Relaxed structures from a DFT study of a regular Ga-O bond near the interface of amorphous HfO2 on amorphous InGaZnO4

They can include metastable forms and reference structures, such as a clean host or a free molecule. Learned potentials proposed many of the starting structures, and made any amorphous part.

A reaction's end (FGa20HHf40In20O160Zn20), relaxed in r2SCAN:
262
Lattice="11 0 0 0 11 0 0 0 26.3517" pbc="T T T"
O 7.886 1.062 0.057
O 6.06 8.408 0.112
In 1.73 9.323 0.247
O 4.377 5.722 0.447
O 5.195 0.089 0.457
Ga 0.864 4.357 0.72
O 3.442 8.273 0.677
In 9.541 2.171 0.909
O 10.371 5.609 0.877
Zn 5.247 2.03 1.002
O 0.208 7.974 1.126
O 7.637 9.793 1.535
Zn 6.98 7.507 1.604
O 7.184 5.437 1.698
In 4.846 9.573 1.82
O 0.741 10.308 1.85
In 1.879 1.055 1.91
In 9.699 9.569 1.874
O 0.75 2.855 1.98
O 1.842 5.384 1.984
Zn 7.282 0.612 2.071
O 3.66 2.156 2.18
Ga 8.999 5.522 2.232
In 3.647 6.6 2.243
O 6.645 2.43 2.346
O 8.788 7.466 2.309
Ga 0.656 6.785 2.481
O 9.228 3.673 2.639
O 9.268 0.865 2.658
O 5.368 7.757 2.792
O 3.203 10.461 2.816
Zn 2.941 3.775 2.873
Zn 6.215 4.204 2.914
O 1.985 7.848 3.128
O 4.515 4.844 3.446
O 5.845 10.871 3.371
O 10.461 5.94 3.64
Ga 1.622 9.636 3.576
Zn 4.229 0.949 3.709
In 0.093 3.848 3.8
Zn 8.179 2.449 3.874
O 10.338 9.292 3.934
O 1.228 0.64 4.094
O 7.667 5.976 4.547
In 9.124 7.599 4.527
In 10.203 0.371 4.613
O 1.986 3.992 4.562
In 5.79 7.181 4.767
Ga 6.848 10.378 4.803
O 3.665 6.772 4.877
O 6.777 3.253 5.03
O 7.297 8.652 4.966
O 8.179 0.657 5.232
O 10.144 2.644 5.186
O 3.736 1.77 5.377
O 2.107 9.454 5.412
In 3.658 4.761 5.528
Ga 7.258 4.79 5.901
Zn 5.45 2.127 6.047
Ga 2.976 7.969 6.044
In 2.037 0.636 6.095
O 5.947 0.077 6.26
O 5.626 5.578 6.307
O 9.875 7.516 6.494
O 0.002 10.74 6.499
O 4.753 8.397 6.639
Zn 0.376 8.785 6.784
Ga 10.569 3.053 6.945
Ga 7.745 0.912 7.101
O 1.797 7.393 7.307
O 0.025 4.771 7.39
O 8.308 4.832 7.415
Ga 4.888 10.071 7.395
O 3.26 4.484 7.543
O 0.971 1.956 7.582
Ga 9.698 6.084 7.592
O 6.447 2.175 7.718
Zn 5.552 6.932 7.725
O 3.18 10.718 7.689
O 9.162 2.134 7.785
Zn 1.706 5.586 8.02
O 8.53 10.535 8.037
In 10.442 0.385 8.463
O 7.216 7.177 8.674
O 0.595 9.48 8.798
O 5.863 10.266 8.89
In 7.752 3.402 8.985
Zn 1.967 2.313 9.164
Ga 4.166 4.514 9.236
O 4.502 6.394 9.242
In 7.603 9.112 9.206
Ga 2.379 10.027 9.236
Zn 5.442 1.295 9.317
O 10.231 6.663 9.321
O 3.874 2.702 9.549
O 3.576 8.829 9.936
O 2.324 5.393 10.048
O 6.074 4.429 10.059
Ga 10.891 8.314 10.052
O 1.924 0.501 10.153
O 7.041 1.889 10.328
O 10.03 0.935 10.415
O 9.079 3.929 10.537
Ga 3.101 7.092 10.496
In 6.314 6.539 10.552
O 9.271 9.018 10.604
O 4.62 0.426 10.818
Ga 9.613 5.668 10.759
O 1.302 2.769 10.979
O 1.356 7.869 11.082
O 6.48 8.705 11.056
Ga 4.872 9.678 11.056
In 8.269 0.63 11.357
Zn 0.594 0.645 11.562
In 3.367 1.855 11.558
Ga 1.658 4.441 11.614
O 8.172 6.4 11.626
Zn 6.569 3.226 11.788
O 4.495 6.756 11.843
O 10.969 5.238 11.93
O 3.413 3.987 12.15
In 9.826 3.231 12.448
In 8.566 8.434 12.536
O 0.278 9.958 12.55
F 5.234 1.989 12.766
O 4.269 9.439 12.805
O 7.967 2.162 12.898
Ga 4.416 5.269 12.888
Ga 1.03 8.326 12.944
O 7.972 10.477 13.018
O 10.765 1.567 13.227
O 6.146 4.578 13.21
O 2.597 1.018 13.318
O 10.364 7.508 13.386
O 1.983 6.728 13.47
Zn 5.547 8.298 13.534
O 1.139 3.946 13.629
Zn 7.759 5.786 13.673
O 7.222 7.619 13.854
O 9.358 4.608 14.01
Zn 10.387 10.707 14.004
H 5.26 2.236 14.096
Hf 0.201 5.745 14.143
Zn 3.258 10.347 14.145
Hf 1.412 2.155 14.456
Hf 7.497 0.898 14.593
O 4.233 5.615 14.726
O 1.829 8.912 14.746
O 5.577 2.359 15.075
Hf 2.957 7.206 15.279
Hf 5.649 4.404 15.435
O 4.699 8.27 15.351
O 9.017 10.862 15.369
O 0.678 0.347 15.546
O 8.415 2.347 15.721
O 7.334 5.294 15.734
O 6.091 10.906 15.708
O 1.634 5.707 15.841
O 2.864 2.624 15.863
O 10.178 6.03 15.932
O 0.082 2.813 15.953
O 3.356 10.749 16.078
Hf 9.174 4.284 16.208
Hf 9.994 1.188 16.589
Hf 4.458 1.29 16.593
Hf 1.293 9.762 16.741
Hf 5.83 9.098 16.791
O 7.51 8.109 16.936
O 10.793 8.286 17.138
O 2.393 7.897 17.158
O 5.33 4.295 17.345
Hf 1.741 3.373 17.493
Hf 0.581 6.435 17.458
O 10.868 4.364 17.662
O 10.47 10.63 17.831
O 5.1 7.454 17.927
O 5.84 1.513 18.045
O 8.291 4.63 17.976
Hf 9.036 8.796 18.146
Hf 6.76 6.155 18.167
O 9.321 2.007 18.311
O 3.449 2.29 18.284
O 2.24 10.307 18.367
O 5.08 9.978 18.523
O 2.096 5.165 18.562
O 7.946 10.444 18.564
O 1.006 2.012 18.682
Hf 3.536 8.533 19.027
Hf 5.211 3.249 19.175
O 8.123 7.219 19.207
Hf 9.819 3.803 19.319
O 10.578 6.156 19.332
Hf 9.665 0.446 19.661
Hf 2.543 0.866 19.718
O 5.835 5.318 19.697
O 1.656 7.802 19.701
Hf 6.307 0.288 19.768
O 9.972 8.992 19.98
O 6.836 2.527 20.177
O 4.55 1.301 20.387
Hf 1.38 5.793 20.386
O 8.618 4.803 20.543
O 0.512 0.199 20.628
O 2.992 9.951 20.627
O 0.412 4.066 20.739
O 4.258 7.62 20.663
O 9.68 2.232 20.776
O 4.151 3.857 20.8
O 8.104 0.197 20.937
Hf 9.257 6.702 20.933
Hf 0.782 9.149 21.06
O 2.261 2.03 21.406
O 5.981 9.944 21.444
Hf 4.669 5.745 21.602
Hf 7.538 3.558 21.755
O 0.155 7.047 21.762
Hf 0.369 2.269 21.894
O 7.902 7.842 21.865
O 2.546 5.956 21.995
Hf 4.121 2.357 22.338
O 6.509 5.22 22.288
Hf 4.179 9.241 22.268
Hf 7.897 9.793 22.401
O 2.079 8.707 22.612
O 10.075 9.565 22.574
O 4.024 0.24 22.846
O 6.158 2.441 22.883
O 8.952 5.65 22.866
O 5.086 7.397 23.094
O 4.148 4.308 23.222
O 8.716 2.908 23.271
O 0.601 0.834 23.457
O 0.407 3.422 23.534
Hf 1.528 6.981 23.468
Hf 7.243 6.737 23.571
O 8.515 0.129 24.012
O 7.248 8.777 24.117
O 3.261 2.135 24.306
Hf 9.682 4.439 24.367
Hf 10.395 10.431 24.385
O 3.965 9.276 24.515
O 6.121 0.321 24.561
Hf 7.309 2.006 24.588
O 0.09 6.037 24.605
O 2.948 6.351 24.711
Hf 4.122 0.253 24.877
O 5.888 5.849 24.893
O 0.612 8.64 24.891
Hf 1.197 2.073 25.012
Hf 3.996 4.359 25.191
O 8.483 6.363 25.263
Hf 4.577 7.426 25.335
O 8.226 3.623 25.62
O 5.565 3.073 25.733
Hf 7.264 10.036 25.794
O 10.792 0.815 25.928
O 10.734 3.349 25.928
Hf 10.149 7.29 25.873
O 9.296 9.263 25.903
O 2.251 3.703 26.014
O 2.377 0.392 26.111
Zn 6.834 4.833 26.258

A reaction's end (FGa20HHf40In20O160Zn20), relaxed in r2SCAN:
262
Lattice="11 0 0 0 11 0 0 0 26.3517" pbc="T T T"
O 7.867 1.053 0.057
O 6.071 8.406 0.107
In 1.749 9.324 0.226
O 5.208 0.087 0.446
O 4.41 5.726 0.447
Ga 0.896 4.383 0.703
O 3.455 8.273 0.687
In 9.511 2.203 0.874
O 10.396 5.625 0.899
Zn 5.273 2.027 0.984
O 0.235 7.986 1.12
O 7.643 9.787 1.54
Zn 7.018 7.541 1.604
O 7.217 5.458 1.702
In 4.861 9.581 1.814
O 0.757 10.323 1.831
In 1.897 1.073 1.878
In 9.716 9.59 1.858
O 0.823 2.902 1.987
O 1.877 5.423 1.957
Zn 7.297 0.608 2.074
O 3.689 2.165 2.158
In 3.683 6.618 2.239
O 6.665 2.431 2.346
Ga 9.026 5.54 2.252
O 8.823 7.486 2.32
Ga 0.681 6.8 2.476
O 9.281 0.88 2.637
O 9.252 3.684 2.642
Zn 2.928 3.784 2.817
O 5.408 7.777 2.791
O 3.215 10.487 2.783
Zn 6.234 4.216 2.869
O 1.996 7.862 3.16
O 4.531 4.833 3.399
O 5.858 10.879 3.384
Ga 1.629 9.667 3.537
O 10.493 5.953 3.649
Zn 4.245 0.97 3.686
In 0.122 3.858 3.791
Zn 8.178 2.476 3.859
O 10.372 9.319 3.926
O 1.234 0.684 4.069
O 2.018 4.025 4.542
In 9.174 7.623 4.531
In 10.218 0.397 4.592
O 7.711 6.006 4.55
O 3.752 6.803 4.83
In 5.864 7.216 4.766
Ga 6.859 10.4 4.818
O 6.798 3.294 5.036
O 7.35 8.687 4.983
O 8.194 0.687 5.224
O 10.19 2.65 5.183
O 3.776 1.771 5.37
In 3.736 4.77 5.437
O 2.186 9.544 5.352
Ga 7.302 4.828 5.913
Ga 3.016 8.031 5.931
In 2.061 0.65 6.056
Zn 5.475 2.153 6.06
O 5.978 0.087 6.298
O 5.667 5.62 6.322
O 9.907 7.535 6.508
O 0.007 10.727 6.49
O 4.751 8.455 6.645
Zn 0.402 8.8 6.777
Ga 10.638 3.069 6.927
Ga 7.77 0.959 7.079
O 1.827 7.439 7.168
O 0.107 4.781 7.373
O 8.393 4.866 7.396
Ga 4.867 10.126 7.417
O 3.359 4.443 7.45
O 1.02 1.936 7.563
Ga 9.79 6.094 7.599
O 6.506 2.216 7.706
Zn 5.441 6.971 7.744
O 3.15 10.743 7.714
O 9.231 2.145 7.762
Zn 1.828 5.632 7.861
O 8.493 10.592 8.079
In 10.447 0.384 8.438
O 7.106 7.276 8.66
O 0.611 9.488 8.837
In 7.86 3.414 8.954
Ga 4.475 4.403 8.973
O 5.756 10.348 8.98
Zn 2.138 2.244 9.054
In 7.554 9.172 9.228
O 4.416 6.305 9.268
Ga 2.382 9.993 9.255
Zn 5.537 1.311 9.421
O 4.008 2.646 9.419
O 10.171 6.707 9.365
O 6.204 4.497 9.762
O 1.98 5.711 9.813
O 3.616 8.834 9.969
Ga 10.884 8.339 10.115
O 2.104 0.483 10.256
O 7.167 1.943 10.329
O 10.131 0.958 10.398
O 9.147 3.951 10.528
In 6.306 6.549 10.515
Ga 3.091 7.088 10.541
O 9.252 9.085 10.604
Ga 9.53 5.719 10.798
O 1.522 2.854 10.855
Ga 1.344 4.605 11.104
O 6.49 8.763 11.089
Ga 4.887 9.761 11.101
O 5.002 0.571 11.23
O 1.343 7.968 11.191
In 8.348 0.614 11.328
In 3.381 1.817 11.546
Zn 0.647 0.647 11.6
O 8.111 6.454 11.634
Zn 6.408 3.048 11.894
O 4.612 6.701 11.869
O 10.863 5.197 12.019
O 4.562 3.344 12.201
F 2.736 5.081 12.185
In 9.588 3.284 12.526
In 8.464 8.468 12.516
O 0.201 10.038 12.624
Ga 4.55 5.083 12.807
O 4.151 9.357 12.765
O 7.819 2.125 12.928
Ga 0.953 8.42 13.048
O 8.103 10.533 13.035
O 10.724 1.7 13.184
O 2.517 0.977 13.262
O 6.356 4.682 13.34
O 10.264 7.55 13.415
Zn 5.409 8.122 13.442
O 1.813 6.813 13.621
O 1.242 3.946 13.876
Zn 7.75 5.932 13.919
O 7.168 7.735 13.916
Zn 10.083 10.766 13.936
H 2.109 4.307 14.122
O 9.323 4.635 14.099
Zn 3.261 10.308 14.143
Hf 0.097 5.826 14.219
Hf 1.343 1.948 14.551
O 4.115 5.421 14.643
Hf 7.331 0.997 14.681
O 1.819 8.935 14.801
O 5.609 2.296 15.098
Hf 2.93 7.125 15.295
O 4.663 8.177 15.308
Hf 5.643 4.287 15.385
O 8.857 10.896 15.444
O 0.545 0.288 15.53
O 5.996 10.839 15.72
O 8.338 2.39 15.768
O 2.791 2.611 15.845
O 7.283 5.311 15.896
O 1.591 5.655 15.905
O 10.994 2.753 15.986
O 10.126 6.059 16.007
O 3.267 10.808 16.027
Hf 9.159 4.266 16.296
Hf 4.474 1.3 16.537
Hf 9.901 1.15 16.632
Hf 5.809 9.02 16.748
Hf 1.278 9.744 16.738
O 7.505 8.085 16.931
O 2.382 7.868 17.162
O 10.79 8.278 17.17
O 5.288 4.254 17.325
Hf 1.727 3.369 17.5
Hf 0.589 6.439 17.526
O 10.861 4.351 17.682
O 5.08 7.392 17.894
O 10.463 10.618 17.865
O 5.822 1.468 18.037
O 8.297 4.565 18.065
Hf 6.752 6.091 18.107
Hf 9.016 8.763 18.159
O 3.432 2.277 18.262
O 9.297 1.989 18.359
O 2.254 10.284 18.352
O 5.092 9.909 18.503
O 2.098 5.141 18.592
O 7.954 10.424 18.583
O 0.996 2.023 18.721
Hf 3.542 8.497 19.012
Hf 5.193 3.223 19.145
O 8.124 7.161 19.181
Hf 9.841 3.782 19.366
O 10.584 6.106 19.369
Hf 6.291 0.257 19.746
Hf 9.654 0.424 19.686
Hf 2.54 0.847 19.693
O 5.844 5.266 19.68
O 1.645 7.762 19.681
O 9.96 8.916 20.002
O 6.818 2.486 20.157
O 4.533 1.27 20.37
Hf 1.393 5.76 20.421
O 0.506 0.161 20.631
O 8.661 4.778 20.616
O 2.986 9.912 20.614
O 4.259 7.584 20.65
O 9.681 2.203 20.812
O 4.143 3.836 20.792
O 0.439 4.033 20.777
O 8.084 0.187 20.946
Hf 9.255 6.713 20.936
Hf 0.792 9.114 21.049
O 2.265 1.99 21.402
O 5.968 9.923 21.437
Hf 4.685 5.717 21.584
Hf 7.503 3.521 21.725
O 0.171 7.031 21.773
O 7.871 7.843 21.848
Hf 0.382 2.232 21.898
O 2.564 5.946 22.017
Hf 4.114 2.335 22.323
O 6.526 5.208 22.281
Hf 4.177 9.22 22.255
Hf 7.885 9.788 22.404
O 2.078 8.696 22.612
O 10.059 9.556 22.58
O 4.021 0.217 22.837
O 6.143 2.407 22.872
O 8.981 5.723 22.909
O 5.092 7.392 23.093
O 4.163 4.292 23.215
O 8.672 2.946 23.279
O 0.616 0.815 23.468
O 0.389 3.399 23.537
Hf 1.536 6.975 23.48
Hf 7.251 6.737 23.563
O 8.517 0.132 24.017
O 7.267 8.766 24.126
O 3.259 2.119 24.291
Hf 9.69 4.435 24.361
Hf 10.392 10.429 24.38
O 6.123 0.301 24.544
O 3.952 9.264 24.523
Hf 7.285 2.01 24.59
O 0.103 6.027 24.628
O 2.96 6.344 24.721
Hf 4.124 0.243 24.86
O 5.896 5.832 24.879
O 0.614 8.635 24.888
Hf 1.204 2.076 25.014
Hf 4.031 4.359 25.182
O 8.475 6.346 25.309
Hf 4.589 7.421 25.33
O 5.588 3.049 25.703
O 8.262 3.596 25.661
Hf 7.268 10.037 25.791
O 10.782 0.836 25.927
O 10.761 3.373 25.936
Hf 10.155 7.286 25.884
O 9.306 9.265 25.915
O 2.281 3.703 26.006
O 2.379 0.394 26.102
Zn 6.919 4.899 26.238

A reaction's end (FGa20HHf40In20O160Zn20), relaxed in r2SCAN:
262
Lattice="11 0 0 0 11 0 0 0 26.3517" pbc="T T T"
O 7.881 1.072 0.066
O 6.016 8.442 0.154
In 1.679 9.355 0.273
O 4.334 5.75 0.434
O 5.134 0.129 0.468
Ga 0.834 4.365 0.726
O 3.4 8.313 0.691
O 10.329 5.619 0.841
In 9.533 2.175 0.927
Zn 5.178 2.055 1.022
O 0.159 7.982 1.174
O 7.669 9.822 1.525
O 7.155 5.496 1.685
Zn 6.91 7.542 1.663
In 9.681 9.517 1.945
In 4.811 9.627 1.852
O 0.721 10.33 1.918
In 1.879 1.098 1.952
O 0.684 2.854 1.973
O 1.791 5.411 1.997
Zn 7.263 0.648 2.062
Ga 8.978 5.579 2.21
In 3.617 6.615 2.218
O 3.635 2.225 2.258
O 6.625 2.506 2.281
O 8.716 7.494 2.383
O 9.208 3.739 2.597
Ga 0.646 6.823 2.559
O 9.178 0.985 2.8
Zn 6.159 4.25 2.871
O 5.282 7.799 2.851
O 3.216 10.564 2.879
Zn 2.923 3.849 2.958
O 1.992 7.885 3.175
O 5.884 10.946 3.324
O 4.506 4.929 3.445
Ga 1.666 9.698 3.602
O 10.408 5.975 3.657
Zn 4.277 1.052 3.823
Zn 8.154 2.523 3.794
In 0.02 3.858 3.795
O 10.213 9.317 4.02
O 1.187 0.692 4.141
O 1.879 4.056 4.589
O 7.554 5.977 4.616
In 8.988 7.619 4.605
In 10.149 0.382 4.713
In 5.641 7.08 4.815
Ga 6.707 10.358 4.866
O 6.831 3.204 5.029
O 3.55 6.612 5.037
O 7.122 8.617 5.035
O 10.059 2.683 5.225
O 3.755 2.176 5.44
O 2.168 9.527 5.397
O 8.119 0.451 5.493
In 3.587 4.545 5.687
O 5.356 0.048 5.905
Ga 7.216 4.741 5.943
Ga 2.874 7.956 6.032
In 2.037 0.668 6.106
Zn 5.569 2.049 6.086
O 5.54 5.405 6.413
O 9.733 7.569 6.587
O 10.995 10.834 6.616
O 4.647 8.313 6.711
Ga 10.626 3.151 6.929
Zn 0.203 8.878 6.878
Ga 8.079 0.936 7.285
O 1.665 7.528 7.306
Ga 4.769 10.047 7.321
O 8.296 4.821 7.442
O 0.011 4.867 7.446
O 1.062 2.066 7.482
O 6.656 2.076 7.692
Ga 9.631 6.125 7.688
O 3.095 10.717 7.734
O 3.127 4.487 7.8
Zn 5.469 6.86 7.755
O 9.376 2.206 7.958
Zn 1.663 5.789 8.11
O 8.757 10.704 8.443
O 7.181 7.223 8.628
O 5.982 10.379 8.606
Zn 2.28 2.88 8.666
In 10.73 0.595 8.789
O 0.474 9.431 8.838
In 7.817 3.393 9.013
In 7.625 9.15 9.158
Ga 2.266 9.938 9.218
Zn 5.576 1.213 9.308
O 4.497 6.337 9.342
O 4.109 2.576 9.367
Ga 4.402 4.439 9.501
O 10.117 6.68 9.464
O 3.615 8.901 9.916
O 1.642 0.423 10.061
O 6.244 4.475 10.063
O 1.911 5.947 10.073
Ga 10.808 8.334 10.161
O 7.114 1.851 10.395
O 1.521 2.964 10.529
In 6.391 6.65 10.546
Ga 3.165 7.205 10.558
O 8.97 3.934 10.677
O 9.191 9.087 10.707
O 10.055 1.131 10.82
Ga 9.602 5.632 10.921
O 4.761 0.495 10.96
O 6.479 8.839 10.961
Ga 4.864 9.716 11.124
In 3.136 1.719 11.224
O 1.33 8.279 11.221
Ga 1.728 4.577 11.333
In 8.214 0.441 11.439
O 3.641 4.357 11.373
O 8.165 6.454 11.703
Zn 0.578 0.297 11.784
Zn 6.79 3.212 11.806
O 4.614 6.895 11.87
O 0.01 4.995 11.974
In 9.883 2.975 12.371
Ga 4.522 5.261 12.687
In 8.683 8.514 12.731
O 2.259 0.526 12.822
O 4.318 9.345 12.818
O 10.731 9.796 12.809
O 8.01 2.055 12.984
O 6.124 4.45 13.137
Ga 0.899 8.33 13.058
F 3.802 2.483 13.249
O 7.839 10.462 13.213
O 0.105 1.722 13.425
O 10.347 7.282 13.363
O 1.719 3.985 13.52
O 1.915 6.725 13.456
Zn 7.692 5.733 13.639
Zn 5.593 8.256 13.596
O 9.376 4.525 13.919
O 7.266 7.604 13.927
H 2.468 4.407 13.976
Zn 3.197 10.197 14.015
Hf 0.189 5.592 14.09
Zn 10.45 10.977 14.213
Hf 2.07 1.887 14.405
O 4.132 5.577 14.486
Hf 7.62 0.948 14.77
O 1.778 8.879 14.771
Hf 2.906 7.142 15.236
O 6.044 2.332 15.257
O 3.363 0.508 15.389
Hf 5.364 4.207 15.401
O 4.593 8.313 15.384
O 9.148 0.013 15.62
O 0.807 0.202 15.625
O 7.12 5.203 15.608
O 8.872 2.446 15.731
O 0.854 2.678 15.833
O 3.496 3.091 15.822
O 1.639 5.563 15.795
O 10.158 5.988 15.847
O 6.138 10.837 15.833
Hf 8.92 4.407 16.11
Hf 4.767 1.371 16.52
Hf 10.409 1.406 16.727
Hf 5.834 9.027 16.82
Hf 1.069 9.595 16.813
O 7.457 7.954 16.966
O 2.244 7.762 17.12
O 10.641 8.141 17.177
Hf 1.957 3.402 17.364
O 5.374 4.36 17.396
Hf 0.503 6.29 17.392
O 10.782 4.144 17.486
O 4.995 7.412 17.914
O 10.506 10.581 17.888
O 8.209 4.645 17.966
O 5.971 1.514 18.13
O 2.388 10.258 18.12
O 3.518 2.25 18.22
Hf 6.643 6.085 18.156
Hf 8.945 8.695 18.208
O 1.057 1.888 18.382
O 9.304 1.922 18.361
O 2.03 5.157 18.509
O 5.072 9.945 18.501
O 7.893 10.341 18.619
Hf 3.478 8.486 18.989
Hf 5.229 3.237 19.209
Hf 9.792 3.765 19.261
O 10.532 6.032 19.259
O 8.032 7.155 19.252
Hf 2.543 0.816 19.596
Hf 9.602 0.395 19.66
O 1.6 7.796 19.684
Hf 6.285 0.249 19.789
O 5.771 5.322 19.751
O 9.919 8.851 20.013
O 6.821 2.556 20.257
O 4.534 1.274 20.36
Hf 1.333 5.764 20.354
O 0.492 0.144 20.534
O 8.61 4.755 20.517
O 2.946 9.942 20.544
O 0.428 3.992 20.646
O 4.2 7.612 20.654
O 9.69 2.189 20.779
O 4.097 3.83 20.789
Hf 9.208 6.664 20.91
O 8.059 0.176 20.968
Hf 0.726 9.124 21.055
O 2.24 1.962 21.302
O 5.95 9.895 21.461
Hf 4.621 5.732 21.601
O 0.116 6.974 21.73
Hf 7.539 3.59 21.809
Hf 0.371 2.235 21.868
O 7.91 7.816 21.907
O 2.498 5.924 21.969
Hf 4.136 9.223 22.245
Hf 4.086 2.329 22.313
O 6.455 5.222 22.305
Hf 7.857 9.771 22.428
O 2.038 8.685 22.58
O 10.063 9.554 22.568
O 3.999 0.225 22.828
O 8.882 5.554 22.844
O 6.113 2.451 22.907
O 5.032 7.395 23.085
O 4.096 4.294 23.214
O 8.688 2.86 23.313
O 0.586 0.814 23.448
Hf 1.505 6.954 23.444
O 0.382 3.404 23.506
Hf 7.207 6.723 23.576
O 8.482 0.08 24.032
O 7.171 8.76 24.134
O 3.209 2.112 24.28
Hf 9.655 4.42 24.372
Hf 10.374 10.415 24.386
O 3.918 9.279 24.504
O 6.092 0.317 24.581
Hf 7.251 2.022 24.614
O 0.062 6.029 24.573
O 2.925 6.36 24.698
Hf 4.091 0.249 24.875
O 5.851 5.864 24.903
O 0.607 8.635 24.907
Hf 1.169 2.067 25.004
Hf 3.959 4.377 25.18
O 8.478 6.383 25.227
Hf 4.548 7.453 25.339
O 8.183 3.647 25.628
O 5.516 3.086 25.733
Hf 7.266 10.033 25.8
O 10.767 0.799 25.928
O 10.712 3.344 25.921
Hf 10.144 7.286 25.863
O 9.277 9.233 25.881
O 2.222 3.708 26.013
O 2.351 0.41 26.139
Zn 6.796 4.846 26.269
